Relaxed structures from a DFT study of the reaction OH* + aniline → NHPh* + H2O (surface group's replacement) on α-cristobalite SiO2(101) with 4.9 single silanols per nm²

They can include metastable forms and reference structures, such as a clean host or a free molecule. Learned potentials proposed many of the starting structures, and made any amorphous part.

A slab (C6H23NO64Si32), relaxed in r2SCAN+rVV10 with the first 40 atoms held:
126
Lattice="12.8567 0 0 -2.0524 12.6918 0 0 0 25" pbc="T T F"
H 7.08 2.814 6
H 3.353 5.987 6
H -0.375 9.16 6
H 8.755 12.333 6
H 1.73 0.184 6.474
H 10.859 3.357 6.474
H 7.132 6.53 6.474
H 3.405 9.703 6.474
O 5.86 1.102 7.332
O 2.133 4.275 7.332
O 11.262 7.448 7.332
O 7.535 10.621 7.332
Si 6.589 2.542 7.355
Si 2.862 5.715 7.355
Si -0.866 8.888 7.355
Si 8.264 12.061 7.355
Si 2.254 0.295 7.843
O 9.267 0.518 7.774
Si 11.383 3.467 7.843
O 5.539 3.691 7.774
Si 7.656 6.64 7.843
O 1.812 6.864 7.774
Si 3.929 9.813 7.843
O 10.941 10.037 7.774
O 0 2.816 7.898
O 9.129 5.989 7.898
O 5.402 9.162 7.898
O 1.675 12.335 7.898
Si 5.232 0.017 8.345
O 2.383 1.84 8.29
Si 1.505 3.19 8.345
O 11.512 5.013 8.29
Si 10.634 6.363 8.345
O 7.785 8.186 8.29
Si 6.907 9.536 8.345
O 4.058 11.358 8.29
O 7.806 2.577 8.414
O 4.078 5.75 8.414
O 0.351 8.923 8.414
O 9.481 12.096 8.414
Si 5.379 4.894 8.847
Si 9.103 1.721 8.852
O 10.409 2.672 8.865
O 6.682 5.848 8.864
Si 1.651 8.064 8.854
O 2.952 9.021 8.863
Si 10.778 11.237 8.855
O -0.775 12.192 8.865
O 5.234 0.651 9.829
O 1.534 3.807 9.835
O 10.671 7.006 9.821
O 6.933 10.181 9.823
O 5.185 4.32 10.343
O 8.885 1.171 10.355
O 1.476 7.48 10.352
O 10.57 10.672 10.355
O 9.271 5.3 11.235
O 5.498 8.493 11.22
Si 4.578 0.401 11.28
O 0.068 2.166 11.285
Si 0.879 3.569 11.286
Si 10.021 6.737 11.265
Si 6.274 9.913 11.266
O 1.737 11.68 11.264
O 3.573 1.614 11.638
O -0.123 4.792 11.612
O 8.975 7.92 11.601
O 5.248 11.103 11.628
Si 9.388 1.338 11.885
Si 5.698 4.523 11.864
Si 1.963 7.689 11.885
Si 11.053 10.85 11.892
O 10.856 0.7 12.057
O 7.165 3.884 12.066
O 3.44 7.084 12.128
O -0.332 10.227 12.093
O 9.52 2.89 12.329
O 5.83 6.085 12.252
O 2.063 9.256 12.253
O -1.693 12.408 12.309
O 5.756 0.402 12.385
Si 12.387 1.097 12.386
O 2.036 3.568 12.416
Si 8.7 4.282 12.36
O 11.186 6.776 12.385
Si 4.987 7.457 12.364
O 7.434 9.916 12.393
Si 1.204 10.62 12.377
Si 8.749 9.043 12.748
O 8.353 0.541 12.838
Si 3.388 2.757 12.775
O 4.65 3.76 12.826
Si -0.35 5.915 12.759
O 0.931 6.894 12.844
O 10.016 10.041 12.837
Si 5.024 12.247 12.754
O 8.954 5.091 13.753
O 5.219 8.145 13.827
O -0.234 1.693 13.879
O 1.343 11.262 13.861
H -0.408 2.627 14.044
H 6.133 8.121 14.146
O -0.606 5.169 14.185
O 8.403 8.3 14.158
H 2.235 11.383 14.204
O 4.715 11.548 14.199
O 3.303 2.119 14.267
H 8.727 7.395 14.253
H 4.993 10.632 14.308
H 2.547 1.557 14.464
H 11.331 5.191 14.471
H 8.617 4.74 14.592
H 5.229 1.819 15.059
N 6.218 1.741 15.244
H 6.581 0.814 15.386
H 5.259 4.192 15.493
C 6.893 2.812 15.749
C 6.283 4.078 15.83
H 8.721 1.725 16.102
C 8.228 2.689 16.176
C 6.973 5.16 16.351
H 6.475 6.121 16.415
C 8.905 3.78 16.701
C 8.289 5.029 16.797
H 9.927 3.654 17.04
H 8.819 5.875 17.216

A slab (C6H23NO64Si32), relaxed in r2SCAN+rVV10 with the first 40 atoms held:
126
Lattice="12.8567 0 0 -2.0524 12.6918 0 0 0 25" pbc="T T F"
H 7.08 2.814 6
H 3.353 5.987 6
H -0.375 9.16 6
H 8.755 12.333 6
H 1.73 0.184 6.474
H 10.859 3.357 6.474
H 7.132 6.53 6.474
H 3.405 9.703 6.474
O 5.86 1.102 7.332
O 2.133 4.275 7.332
O 11.262 7.448 7.332
O 7.535 10.621 7.332
Si 6.589 2.542 7.355
Si 2.862 5.715 7.355
Si -0.866 8.888 7.355
Si 8.264 12.061 7.355
Si 2.254 0.295 7.843
O 9.267 0.518 7.774
Si 11.383 3.467 7.843
O 5.539 3.691 7.774
Si 7.656 6.64 7.843
O 1.812 6.864 7.774
Si 3.929 9.813 7.843
O 10.941 10.037 7.774
O 0 2.816 7.898
O 9.129 5.989 7.898
O 5.402 9.162 7.898
O 1.675 12.335 7.898
Si 5.232 0.017 8.345
O 2.383 1.84 8.29
Si 1.505 3.19 8.345
O 11.512 5.013 8.29
Si 10.634 6.363 8.345
O 7.785 8.186 8.29
Si 6.907 9.536 8.345
O 4.058 11.358 8.29
O 7.806 2.577 8.414
O 4.078 5.75 8.414
O 0.351 8.923 8.414
O 9.481 12.096 8.414
Si 5.379 4.894 8.845
Si 9.102 1.72 8.85
O 10.408 2.672 8.865
O 6.681 5.848 8.864
Si 1.651 8.064 8.855
O 2.952 9.021 8.863
Si 10.779 11.238 8.856
O -0.774 12.192 8.864
O 5.238 0.652 9.828
O 1.538 3.805 9.836
O 10.665 7.005 9.822
O 6.927 10.185 9.822
O 8.878 1.158 10.348
O 5.188 4.313 10.337
O 1.479 7.482 10.354
O 10.576 10.674 10.358
O 9.27 5.306 11.248
O 5.501 8.498 11.226
Si 4.584 0.404 11.279
O 0.066 2.166 11.281
Si 0.881 3.567 11.286
Si 10.022 6.741 11.272
Si 6.274 9.92 11.269
O 1.754 11.676 11.265
O 3.568 1.609 11.634
O -0.118 4.793 11.61
O 8.979 7.923 11.617
O 5.245 11.106 11.64
Si 9.392 1.327 11.872
Si 5.704 4.521 11.855
Si 1.969 7.688 11.887
Si 11.06 10.855 11.896
O 10.859 0.685 12.036
O 7.169 3.878 12.059
O 3.446 7.083 12.128
O -0.323 10.236 12.098
O 5.839 6.084 12.234
O 9.529 2.881 12.305
O 2.067 9.254 12.26
O -1.688 12.413 12.313
O 5.763 0.422 12.386
Si 12.383 1.097 12.381
O 2.033 3.558 12.421
Si 8.705 4.27 12.357
O 11.193 6.777 12.385
Si 4.994 7.454 12.364
O 7.441 9.929 12.388
Si 1.216 10.621 12.381
O 8.361 0.541 12.838
Si 3.393 2.754 12.769
O 4.647 3.767 12.811
Si -0.344 5.914 12.759
O 0.938 6.891 12.846
Si 8.75 9.054 12.755
O 10.024 10.044 12.842
Si 5.024 12.257 12.759
O 8.962 5.035 13.774
O 5.231 8.125 13.832
O -0.266 1.699 13.875
O 1.362 11.271 13.861
H -0.397 2.641 14.027
H 6.147 8.102 14.146
O -0.603 5.166 14.183
O 8.385 8.334 14.172
H 2.257 11.386 14.201
O 4.695 11.585 14.211
O 3.34 2.122 14.265
H 8.719 7.441 14.32
H 5.023 10.693 14.366
H 2.64 1.492 14.46
H 11.329 5.18 14.456
H 8.639 4.615 14.589
H 5.342 2.05 15.013
N 6.326 2.109 15.231
H 5.055 4.429 15.308
H 6.775 1.242 15.471
C 6.05 4.455 15.735
C 6.811 3.271 15.766
H 5.943 6.526 16.222
C 8.103 3.33 16.323
C 6.559 5.635 16.252
H 8.708 2.43 16.355
C 7.832 5.686 16.819
C 8.592 4.52 16.854
H 8.217 6.608 17.234
H 9.582 4.53 17.295

A slab (C6H23NO64Si32), relaxed in r2SCAN+rVV10 with the first 40 atoms held:
126
Lattice="12.8567 0 0 -2.0524 12.6918 0 0 0 25" pbc="T T F"
H 7.08 2.814 6
H 3.353 5.987 6
H -0.375 9.16 6
H 8.755 12.333 6
H 1.73 0.184 6.474
H 10.859 3.357 6.474
H 7.132 6.53 6.474
H 3.405 9.703 6.474
O 5.86 1.102 7.332
O 2.133 4.275 7.332
O 11.262 7.448 7.332
O 7.535 10.621 7.332
Si 6.589 2.542 7.355
Si 2.862 5.715 7.355
Si -0.866 8.888 7.355
Si 8.264 12.061 7.355
Si 2.254 0.295 7.843
O 9.267 0.518 7.774
Si 11.383 3.467 7.843
O 5.539 3.691 7.774
Si 7.656 6.64 7.843
O 1.812 6.864 7.774
Si 3.929 9.813 7.843
O 10.941 10.037 7.774
O 0 2.816 7.898
O 9.129 5.989 7.898
O 5.402 9.162 7.898
O 1.675 12.335 7.898
Si 5.232 0.017 8.345
O 2.383 1.84 8.29
Si 1.505 3.19 8.345
O 11.512 5.013 8.29
Si 10.634 6.363 8.345
O 7.785 8.186 8.29
Si 6.907 9.536 8.345
O 4.058 11.358 8.29
O 7.806 2.577 8.414
O 4.078 5.75 8.414
O 0.351 8.923 8.414
O 9.481 12.096 8.414
Si 9.106 1.719 8.855
O 10.407 2.678 8.862
Si 5.378 4.89 8.851
O 6.678 5.849 8.863
Si 1.65 8.064 8.852
O 2.953 9.02 8.864
Si 10.782 11.239 8.852
O -0.776 12.197 8.863
O 5.244 0.672 9.815
O 1.524 3.842 9.819
O 10.641 7.008 9.825
O 6.902 10.172 9.829
O 5.19 4.293 10.34
O 1.452 7.483 10.346
O 8.939 1.15 10.359
O 10.611 10.661 10.353
O 0.029 2.213 11.228
O 1.726 11.72 11.243
Si 4.563 0.447 11.254
Si 0.834 3.62 11.253
O 9.152 5.385 11.253
Si 9.962 6.786 11.267
O 5.436 8.573 11.309
Si 6.225 9.987 11.281
O 3.541 1.66 11.568
O -0.172 4.84 11.575
O 8.964 8.013 11.604
O 5.238 11.219 11.599
Si 9.384 1.386 11.901
Si 5.65 4.534 11.875
Si 1.922 7.711 11.88
Si 11.079 10.906 11.886
O 3.383 7.083 12.135
O 10.854 0.782 12.195
O 9.509 2.961 12.241
O 7.116 3.927 12.157
O 5.771 6.109 12.192
O 2.051 9.281 12.223
O -0.315 10.303 12.182
O -1.673 12.479 12.224
O 5.717 0.49 12.38
Si 12.408 1.163 12.372
O 1.985 3.631 12.391
Si 8.66 4.324 12.385
O 11.118 6.8 12.4
Si 4.926 7.471 12.391
O 7.412 10.014 12.389
Si 1.244 10.667 12.386
Si 3.315 2.771 12.726
Si -0.407 5.946 12.738
Si 8.734 9.153 12.727
O 8.317 0.627 12.843
O 4.582 3.771 12.824
O 0.855 6.951 12.833
O 10.006 10.144 12.833
Si 4.985 12.326 12.77
O -0.16 1.834 13.832
O 1.521 11.324 13.849
O 8.894 4.996 13.852
O 5.127 8.039 13.898
H 0.764 1.801 14.124
O 2.958 2.039 14.139
O -0.745 5.204 14.149
H 2.444 11.3 14.148
H 9.798 4.936 14.191
H 6.044 8.143 14.178
O 8.383 8.469 14.173
O 4.603 11.632 14.171
H 3.401 1.207 14.338
H -0.329 4.35 14.312
H 8.794 7.623 14.38
H 5.277 11.117 14.692
H 8.451 12.011 14.828
H 7.233 9.967 15.35
H 11.166 1.539 15.651
C 7.957 12.438 15.696
N 6.494 10.499 15.796
C 10.375 1.003 16.16
C 6.939 11.731 16.331
H 6.027 9.92 16.481
C 9.73 1.565 17.256
C 6.292 12.292 17.431
H 10.016 2.546 17.614
C 8.715 0.857 17.888
H 5.492 11.746 17.919
H 8.205 1.282 18.744

A slab (C6H23NO64Si32), relaxed in r2SCAN+rVV10 with the first 40 atoms held:
126
Lattice="12.8567 0 0 -2.0524 12.6918 0 0 0 25" pbc="T T F"
H 7.08 2.814 6
H 3.353 5.987 6
H -0.375 9.16 6
H 8.755 12.333 6
H 1.73 0.184 6.474
H 10.859 3.357 6.474
H 7.132 6.53 6.474
H 3.405 9.703 6.474
O 5.86 1.102 7.332
O 2.133 4.275 7.332
O 11.262 7.448 7.332
O 7.535 10.621 7.332
Si 6.589 2.542 7.355
Si 2.862 5.715 7.355
Si -0.866 8.888 7.355
Si 8.264 12.061 7.355
Si 2.254 0.294 7.843
O 9.266 0.518 7.774
Si 11.383 3.467 7.843
O 5.539 3.691 7.774
Si 7.656 6.64 7.843
O 1.812 6.864 7.774
Si 3.929 9.813 7.843
O 10.942 10.037 7.774
O 0 2.816 7.898
O 9.129 5.989 7.898
O 5.402 9.162 7.898
O 1.675 12.335 7.898
Si 5.232 0.017 8.345
O 2.383 1.84 8.29
Si 1.505 3.19 8.345
O 11.512 5.013 8.29
Si 10.634 6.363 8.345
O 7.785 8.186 8.29
Si 6.907 9.536 8.345
O 4.058 11.358 8.29
O 7.806 2.577 8.414
O 4.078 5.75 8.414
O 0.351 8.923 8.414
O 9.48 12.096 8.414
Si 10.777 11.239 8.849
Si 9.106 1.719 8.855
O 10.409 2.675 8.863
Si 5.376 4.893 8.858
O 6.682 5.844 8.865
Si 1.646 8.068 8.85
O 2.956 9.014 8.866
O -0.773 12.19 8.865
O 5.279 0.625 9.838
O 1.549 3.825 9.826
O 10.663 6.991 9.83
O 6.947 10.155 9.833
O 1.401 7.519 10.349
O 10.544 10.672 10.34
O 8.923 1.157 10.358
O 5.168 4.352 10.37
O 0.126 2.093 11.194
O 9.204 5.301 11.218
O 5.51 8.469 11.235
Si 4.641 0.345 11.291
Si 0.884 3.522 11.256
Si 9.994 6.716 11.267
Si 6.306 9.884 11.286
O 1.796 11.623 11.254
O 3.612 1.551 11.616
O -0.167 4.696 11.606
O 8.981 7.915 11.625
O 5.286 11.085 11.63
Si 9.4 1.35 11.895
Si 5.635 4.524 11.913
Si 1.903 7.667 11.878
Si 11.069 10.84 11.86
O 3.379 7.032 12.009
O -0.317 10.198 11.998
O 10.883 0.753 12.121
O 7.114 3.919 12.121
O 9.496 2.913 12.3
Si 4.898 7.466 12.348
O -1.655 12.396 12.285
O 5.794 0.355 12.422
Si 12.436 1.092 12.354
O 2.035 3.532 12.394
Si 8.659 4.29 12.368
O 5.723 6.074 12.372
O 11.154 6.691 12.395
O 2.014 9.205 12.369
O 7.464 9.877 12.412
Si 1.202 10.607 12.372
Si -0.383 5.827 12.742
O 8.367 0.552 12.839
Si 3.36 2.671 12.753
O 0.883 6.83 12.819
Si 8.797 9.037 12.787
O 10.048 10.061 12.835
Si 5.077 12.2 12.792
O 4.606 3.697 12.853
O 5.035 8.295 13.74
O -0.19 1.822 13.8
O 8.833 5.013 13.823
O 1.328 11.383 13.788
H 0.718 1.784 14.132
H 3.319 1.007 14.228
O 3.027 1.927 14.167
H -0.463 4.168 14.232
H 9.732 5.046 14.173
O -0.661 5.112 14.18
H 8.45 7.394 14.24
O 8.675 8.33 14.237
H 4.969 10.514 14.222
O 4.903 11.478 14.23
H 4.773 7.863 14.565
H 1.495 10.87 14.616
H 2.344 5.638 15.269
H 0.925 7.64 15.29
C 2.724 6.553 15.708
C 1.919 7.682 15.719
H 4.632 5.711 16.245
C 4.008 6.595 16.249
N 1.584 10.033 16.215
C 2.393 8.877 16.261
H 0.601 9.825 16.338
C 4.478 7.79 16.793
C 3.682 8.929 16.791
H 1.87 10.739 16.88
H 5.476 7.84 17.211
H 4.062 9.86 17.197

A slab (H16O64Si32), relaxed in r2SCAN+rVV10 with the first 40 atoms held:
112
Lattice="12.8567 0 0 -2.0524 12.6918 0 0 0 25" pbc="T T F"
H 7.08 2.814 6
H 3.353 5.987 6
H -0.375 9.16 6
H 8.755 12.333 6
H 1.73 0.184 6.474
H 10.859 3.357 6.474
H 7.132 6.53 6.474
H 3.405 9.703 6.474
O 5.86 1.102 7.332
O 2.133 4.275 7.332
O 11.262 7.448 7.332
O 7.535 10.621 7.332
Si 6.589 2.542 7.355
Si 2.862 5.715 7.355
Si -0.866 8.888 7.355
Si 8.264 12.061 7.355
Si 2.254 0.294 7.843
O 9.266 0.518 7.774
Si 11.383 3.467 7.843
O 5.539 3.691 7.774
Si 7.656 6.64 7.843
O 1.812 6.864 7.774
Si 3.929 9.813 7.843
O 10.942 10.037 7.774
O 0 2.816 7.898
O 9.129 5.989 7.898
O 5.402 9.162 7.898
O 1.675 12.335 7.898
Si 5.232 0.017 8.345
O 2.383 1.84 8.29
Si 1.505 3.19 8.345
O 11.512 5.013 8.29
Si 10.634 6.363 8.345
O 7.785 8.186 8.29
Si 6.907 9.536 8.345
O 4.058 11.358 8.29
O 7.806 2.577 8.414
O 4.078 5.75 8.414
O 0.351 8.923 8.414
O 9.48 12.096 8.414
Si 9.102 1.72 8.846
Si 5.38 4.893 8.85
O 10.41 2.67 8.865
O 6.68 5.849 8.863
Si 1.649 8.066 8.857
O 2.953 9.019 8.864
Si 10.776 11.239 8.853
O -0.774 12.191 8.866
O 5.267 0.639 9.831
O 1.545 3.794 9.843
O 10.678 7.011 9.819
O 6.915 10.176 9.826
O 8.874 1.148 10.336
O 5.207 4.309 10.346
O 1.451 7.506 10.361
O 10.549 10.684 10.353
O 9.265 5.301 11.205
Si 4.621 0.387 11.282
O 0.114 2.124 11.286
Si 0.911 3.534 11.3
Si 10.024 6.732 11.261
O 5.489 8.517 11.27
Si 6.275 9.932 11.286
O 1.762 11.674 11.271
O 3.602 1.599 11.61
O -0.105 4.741 11.639
O 8.984 7.912 11.612
O 5.267 11.138 11.652
Si 9.409 1.333 11.849
Si 5.718 4.532 11.866
Si 1.945 7.686 11.896
Si 11.061 10.828 11.881
O 10.869 0.659 11.99
O -0.317 10.208 12.02
O 7.19 3.914 12.098
O 3.419 7.063 12.089
O 9.576 2.892 12.243
O 5.818 6.095 12.239
Si 8.74 4.271 12.346
O 2.049 9.243 12.319
O -1.681 12.379 12.347
O 5.776 0.4 12.411
Si 12.385 1.066 12.358
O 2.068 3.527 12.433
O 11.187 6.741 12.383
Si 4.956 7.456 12.379
O 7.463 9.93 12.383
Si 1.206 10.616 12.374
O 8.378 0.593 12.841
Si 3.432 2.723 12.763
O 4.681 3.746 12.829
Si -0.353 5.881 12.763
O 0.913 6.879 12.848
Si 8.757 9.04 12.755
O 10.044 10.018 12.842
Si 5.068 12.27 12.801
O 12.511 1.815 13.804
O 8.955 4.965 13.808
O 5.088 8.085 13.866
O 1.397 11.233 13.864
H 1.208 12.167 14.009
O 3.289 1.959 14.197
H 9.857 4.929 14.156
O -0.707 5.166 14.184
H 5.976 8.261 14.199
O 8.413 8.324 14.174
H -0.325 4.294 14.332
H 8.698 7.41 14.287
O 4.949 11.64 14.282
H 4.245 11.004 14.44
H 12.504 1.267 14.592
H 3.956 2.162 14.856

A slab (C6H21NO63Si32), relaxed in r2SCAN+rVV10 with the first 40 atoms held:
123
Lattice="12.8567 0 0 -2.0524 12.6918 0 0 0 25" pbc="T T F"
H 7.08 2.814 6
H 3.353 5.987 6
H -0.375 9.16 6
H 8.755 12.333 6
H 1.73 0.184 6.474
H 10.859 3.357 6.474
H 7.132 6.53 6.474
H 3.405 9.703 6.474
O 5.86 1.102 7.332
O 2.133 4.275 7.332
O 11.262 7.448 7.332
O 7.535 10.621 7.332
Si 6.589 2.542 7.355
Si 2.862 5.715 7.355
Si -0.866 8.888 7.355
Si 8.264 12.061 7.355
Si 2.254 0.295 7.843
O 9.267 0.518 7.774
Si 11.383 3.467 7.843
O 5.539 3.691 7.774
Si 7.656 6.64 7.843
O 1.812 6.864 7.774
Si 3.929 9.813 7.843
O 10.941 10.037 7.774
O 0 2.816 7.898
O 9.129 5.989 7.898
O 5.402 9.162 7.898
O 1.675 12.335 7.898
Si 5.232 0.017 8.345
O 2.383 1.84 8.29
Si 1.505 3.19 8.345
O 11.512 5.013 8.29
Si 10.634 6.363 8.345
O 7.785 8.186 8.29
Si 6.907 9.536 8.345
O 4.058 11.358 8.29
O 7.806 2.577 8.414
O 4.078 5.75 8.414
O 0.351 8.923 8.414
O 9.481 12.096 8.414
Si 10.775 11.237 8.849
Si 9.107 1.72 8.853
O 10.408 2.677 8.863
Si 5.378 4.892 8.852
O 6.68 5.848 8.864
Si 1.65 8.067 8.858
O 2.955 9.02 8.863
O -0.774 12.187 8.866
O 5.236 0.64 9.833
O 1.533 3.83 9.824
O 10.669 7.007 9.821
O 6.938 10.171 9.825
O 10.521 10.664 10.336
O 8.932 1.154 10.356
O 5.194 4.314 10.351
O 1.465 7.524 10.371
O 0.113 2.136 11.239
O 9.203 5.339 11.217
Si 4.597 0.403 11.294
Si 0.871 3.567 11.266
Si 9.994 6.752 11.257
O 5.474 8.53 11.262
Si 6.28 9.936 11.273
O 1.771 11.673 11.304
O 3.58 1.61 11.641
O -0.164 4.762 11.6
O 8.972 7.954 11.594
O 5.289 11.161 11.609
Si 9.419 1.373 11.886
Si 5.673 4.528 11.885
Si 1.927 7.704 11.916
Si 11.051 10.838 11.854
O -0.333 10.198 11.97
O 10.886 0.755 12.136
O 7.147 3.923 12.136
O 3.406 7.105 12.148
O 9.539 2.939 12.259
O 5.783 6.096 12.254
O -1.664 12.395 12.259
O 5.787 0.454 12.39
Si 12.442 1.098 12.377
O 2.032 3.607 12.392
Si 8.694 4.308 12.365
O 11.149 6.757 12.39
Si 4.955 7.474 12.384
O 2.024 9.254 12.368
O 7.442 9.943 12.397
Si 1.165 10.626 12.39
Si -0.39 5.886 12.745
O 8.36 0.612 12.842
Si 3.352 2.751 12.769
O 4.631 3.741 12.84
O 0.883 6.878 12.839
Si 8.753 9.066 12.751
O 10.033 10.05 12.838
Si 5.055 12.282 12.754
O -0.176 1.78 13.838
O 8.918 5.008 13.823
O 1.175 11.346 13.839
O 5.179 8.134 13.86
H 0.727 1.719 14.182
O 2.991 2.088 14.208
H 9.821 4.956 14.167
O -0.744 5.163 14.162
H 6.091 8.125 14.184
O 8.4 8.329 14.16
H 4.956 10.426 14.168
N 4.782 11.424 14.208
H -0.373 4.287 14.315
H 8.742 7.436 14.287
H 3.519 1.346 14.53
H 1.736 11.032 14.56
H 6.241 1.231 14.976
C 3.972 11.795 15.272
C 5.759 0.451 15.556
H 3.583 9.764 15.863
C 3.369 10.809 16.068
C 4.898 0.79 16.591
H 4.709 1.838 16.796
C 2.513 11.165 17.104
C 2.236 12.501 17.368
H 2.057 10.386 17.703
H 3.616 0.083 18.17

A slab (C6H21NO63Si32), relaxed in r2SCAN+rVV10 with the first 40 atoms held:
123
Lattice="12.8567 0 0 -2.0524 12.6918 0 0 0 25" pbc="T T F"
H 7.08 2.814 6
H 3.353 5.987 6
H -0.375 9.16 6
H 8.755 12.333 6
H 1.73 0.184 6.474
H 10.859 3.357 6.474
H 7.132 6.53 6.474
H 3.405 9.703 6.474
O 5.86 1.102 7.332
O 2.133 4.275 7.332
O 11.262 7.448 7.332
O 7.535 10.621 7.332
Si 6.589 2.542 7.355
Si 2.862 5.715 7.355
Si -0.866 8.888 7.355
Si 8.264 12.061 7.355
Si 2.254 0.295 7.843
O 9.267 0.518 7.774
Si 11.383 3.467 7.843
O 5.539 3.691 7.774
Si 7.656 6.64 7.843
O 1.812 6.864 7.774
Si 3.929 9.813 7.843
O 10.941 10.037 7.774
O 0 2.816 7.898
O 9.129 5.989 7.898
O 5.402 9.162 7.898
O 1.675 12.335 7.898
Si 5.232 0.017 8.345
O 2.383 1.84 8.29
Si 1.505 3.19 8.345
O 11.512 5.013 8.29
Si 10.634 6.363 8.345
O 7.785 8.186 8.29
Si 6.907 9.536 8.345
O 4.058 11.358 8.29
O 7.806 2.577 8.414
O 4.078 5.75 8.414
O 0.351 8.923 8.414
O 9.481 12.096 8.414
Si 9.107 1.72 8.849
Si 10.775 11.238 8.849
O 10.409 2.676 8.864
Si 5.379 4.892 8.853
O 6.68 5.848 8.863
Si 1.65 8.065 8.857
O 2.953 9.021 8.864
O -0.773 12.187 8.867
O 5.244 0.652 9.821
O 1.551 3.812 9.834
O 10.677 7.007 9.82
O 6.903 10.182 9.828
O 8.923 1.145 10.346
O 10.523 10.676 10.341
O 5.205 4.315 10.355
O 1.464 7.502 10.362
O 0.155 2.092 11.238
O 9.247 5.307 11.211
Si 4.635 0.411 11.288
Si 0.907 3.527 11.282
Si 10.023 6.728 11.261
O 5.521 8.494 11.271
Si 6.295 9.917 11.297
O 1.823 11.675 11.337
O 3.597 1.601 11.631
O -0.134 4.711 11.631
O 8.993 7.915 11.617
O 5.274 11.094 11.723
Si 9.446 1.345 11.865
Si 5.708 4.516 11.882
Si 1.949 7.675 11.901
O -0.297 10.181 11.923
Si 11.083 10.815 11.851
O 10.914 0.71 12.066
O 7.182 3.9 12.114
O 3.432 7.071 12.107
O 5.849 0.498 12.344
O 9.576 2.907 12.253
O 5.815 6.076 12.273
O 2.045 9.225 12.342
O -1.628 12.365 12.303
Si 12.455 1.061 12.363
O 2.054 3.539 12.426
Si 8.73 4.277 12.355
O 11.188 6.731 12.382
Si 4.972 7.45 12.387
O 7.493 9.936 12.38
Si 1.198 10.598 12.381
O 8.413 0.58 12.839
Si 3.407 2.725 12.782
O 4.674 3.726 12.847
Si -0.358 5.858 12.754
O 0.921 6.841 12.835
Si 8.786 9.047 12.758
O 10.083 10.011 12.838
Si 5.072 12.293 12.792
O -0.231 1.759 13.83
O 8.942 4.969 13.818
O 5.143 8.11 13.865
O 1.257 11.166 13.894
H 1.119 12.102 14.068
O 3.142 1.997 14.215
H 9.845 4.932 14.163
O -0.722 5.155 14.179
H 6.046 8.162 14.204
O 8.426 8.337 14.177
H 0.624 1.644 14.26
H -0.365 4.274 14.333
H 8.757 7.442 14.317
N 4.734 11.63 14.327
H 4.652 10.624 14.399
H 6.833 1.589 14.694
H 3.878 1.895 14.837
C 4.086 12.337 15.339
C 6.22 1.045 15.404
H 3.238 10.588 16.25
C 3.321 11.668 16.301
C 5.533 1.745 16.39
H 5.625 2.825 16.429
C 4.757 1.073 17.33
C 2.64 12.376 17.279
H 2.045 11.834 18.005
H 4.223 1.621 18.095

A slab (C6H21NO63Si32), relaxed in r2SCAN+rVV10 with the first 40 atoms held:
123
Lattice="12.8567 0 0 -2.0524 12.6918 0 0 0 25" pbc="T T F"
H 7.08 2.814 6
H 3.353 5.987 6
H -0.375 9.16 6
H 8.755 12.333 6
H 1.73 0.184 6.474
H 10.859 3.357 6.474
H 7.132 6.53 6.474
H 3.405 9.703 6.474
O 5.86 1.102 7.332
O 2.133 4.275 7.332
O 11.262 7.448 7.332
O 7.535 10.621 7.332
Si 6.589 2.542 7.355
Si 2.862 5.715 7.355
Si -0.866 8.888 7.355
Si 8.264 12.061 7.355
Si 2.254 0.295 7.843
O 9.267 0.518 7.774
Si 11.383 3.467 7.843
O 5.539 3.691 7.774
Si 7.656 6.64 7.843
O 1.812 6.864 7.774
Si 3.929 9.813 7.843
O 10.941 10.037 7.774
O 0 2.816 7.898
O 9.129 5.989 7.898
O 5.402 9.162 7.898
O 1.675 12.335 7.898
Si 5.232 0.017 8.345
O 2.383 1.84 8.29
Si 1.505 3.19 8.345
O 11.512 5.013 8.29
Si 10.634 6.363 8.345
O 7.785 8.186 8.29
Si 6.907 9.536 8.345
O 4.058 11.358 8.29
O 7.806 2.577 8.414
O 4.078 5.75 8.414
O 0.351 8.923 8.414
O 9.481 12.096 8.414
Si 1.651 8.061 8.848
Si 9.107 1.721 8.85
O 10.407 2.677 8.863
Si 5.378 4.893 8.853
O 6.68 5.849 8.862
O 2.949 9.022 8.862
Si 10.782 11.238 8.851
O -0.775 12.195 8.863
O 5.203 0.625 9.847
O 1.518 3.857 9.808
O 10.656 7.02 9.818
O 6.937 10.185 9.82
O 8.921 1.153 10.35
O 1.468 7.44 10.328
O 10.606 10.652 10.348
O 5.203 4.323 10.355
O 9.178 5.4 11.246
O 5.417 8.582 11.231
Si 4.559 0.461 11.321
O 0.072 2.228 11.259
Si 0.85 3.648 11.255
Si 9.977 6.808 11.259
Si 6.238 9.976 11.253
O 1.653 11.778 11.391
O -0.175 4.857 11.573
O 8.973 8.032 11.579
O 5.255 11.217 11.563
O 3.601 1.715 11.662
Si 9.403 1.397 11.877
Si 5.677 4.581 11.885
Si 1.937 7.707 11.855
Si 11.05 10.902 11.884
O 10.872 0.787 12.131
O 3.404 7.105 12.147
O 2.053 9.291 12.116
O 9.523 2.969 12.224
O 7.14 3.962 12.161
O 5.81 6.159 12.204
O -0.36 10.267 12.215
O -1.669 12.475 12.209
O 5.749 0.461 12.423
Si 12.419 1.164 12.376
O 2.023 3.715 12.359
Si 8.689 4.341 12.379
O 11.131 6.831 12.394
Si 4.947 7.512 12.362
O 7.381 9.977 12.4
Si 1.198 10.62 12.442
Si -0.398 5.969 12.733
Si 8.72 9.135 12.74
Si 5.039 12.312 12.74
O 8.347 0.634 12.834
Si 3.334 2.865 12.779
O 0.872 6.967 12.825
O 9.967 10.162 12.837
O 4.616 3.85 12.859
O 8.94 5.004 13.847
O 5.188 8.176 13.832
O -0.216 1.81 13.851
O -0.747 5.241 14.148
N 1.618 11.025 14.05
H 0.665 1.708 14.241
O 2.908 2.258 14.214
H 9.851 4.964 14.169
H 6.09 8.11 14.174
O 8.388 8.397 14.153
H 2.624 10.978 14.194
O 4.775 11.555 14.158
H 8.792 7.538 14.318
H 5.209 10.706 14.296
H -0.298 4.413 14.35
H -1.011 11.167 14.592
H 3.425 1.609 14.711
C 1.002 11.781 15.044
C -0.386 11.789 15.218
H 2.873 12.505 15.821
C 1.793 12.53 15.932
C -0.963 12.551 16.225
H 10.816 12.543 16.336
C 3.256 0.581 16.949
C 1.874 0.611 17.094
H 3.887 1.146 17.625
H 1.416 1.2 17.878
